Relaxed point defects in Nb4V3C6 (R3)

Each is one defect in a periodic cell, named by the atoms that it adds and removes. Nearby atoms may have rearranged, and its site needn't be the most stable one. Unless it was free, the lattice is the bulk crystal's, which may come from another functional.

O in place of one C atom (C35Nb24OV18, net moment 2.4 μB), relaxed in r2SCAN:
78
Lattice="0 9.4008 2.5336 -8.1413 4.7004 -2.5336 -8.1413 0 7.6007" pbc="T T T"
V -7.45 6.486 -1.144
C -9.314 6.004 -0.054
C -3.45 4.111 0.011
C -6.43 5.075 -0.049
C -6.938 7.997 -0.002
O -7.504 11.176 0.012
Nb -2.243 2.643 1.183
Nb -5.244 3.794 1.174
Nb -8.145 4.698 1.235
Nb -8.798 7.675 1.173
Nb -6.267 9.671 1.183
Nb -9.369 10.832 1.214
V -11.025 5.554 1.394
V -2.866 5.562 1.395
V -5.971 6.755 1.373
V -3.376 8.833 1.394
V -6.943 12.701 1.438
C -6.93 3.281 2.542
C -9.978 4.361 2.546
C -1.82 4.368 2.539
C -12.757 5.38 2.481
C -4.612 5.387 2.474
C -7.521 6.459 2.54
C -10.498 7.414 2.475
C -2.355 7.417 2.487
C -5.249 8.36 2.467
C -10.997 10.337 2.538
C -2.861 10.333 2.545
C -5.903 11.406 2.535
C -8.686 12.434 2.472
Nb -8.809 2.955 3.703
Nb -14.45 4.99 3.713
Nb -6.299 4.996 3.704
Nb -9.322 6.144 3.703
Nb -12.867 10.014 3.701
Nb -4.735 10.014 3.717
Nb -10.376 12.052 3.707
Nb -12.214 7.05 3.763
Nb -4.077 7.062 3.755
V -5.968 2.066 3.922
V -11.526 4.118 3.935
V -3.367 4.131 3.923
V -6.962 7.903 3.932
V -10.026 9.112 3.935
V -1.888 9.112 3.927
V -7.442 11.178 3.908
C -10.496 2.714 5.017
C -5.246 3.65 5.008
C -13.399 3.665 5.039
C -8.683 7.731 5.013
C -14.579 9.749 5.003
C -6.431 9.766 5.009
C -9.317 10.703 5.009
C -7.522 1.751 5.072
C -11.004 5.635 5.073
C -14.044 6.709 5.07
C -5.907 6.71 5.072
C -11.588 8.806 5.074
C -3.454 8.811 5.079
Nb -12.863 5.322 6.244
Nb -10.37 7.342 6.239
Nb -13.389 8.488 6.238
Nb -5.248 8.491 6.247
Nb -9.314 1.455 6.253
Nb -8.137 9.403 6.288
V -6.934 3.204 6.447
V -13.961 11.445 6.363
V -10.039 4.416 6.456
V -7.454 6.478 6.467
V -11.016 10.241 6.474
C -8.685 3.036 7.542
C -9.313 6 7.543
C -6.952 7.985 7.609
C -9.962 9.047 7.614
C -12.73 10.066 7.557
Nb -8.164 4.64 8.768
Nb -8.842 7.683 8.765
Nb -12.219 11.753 8.847
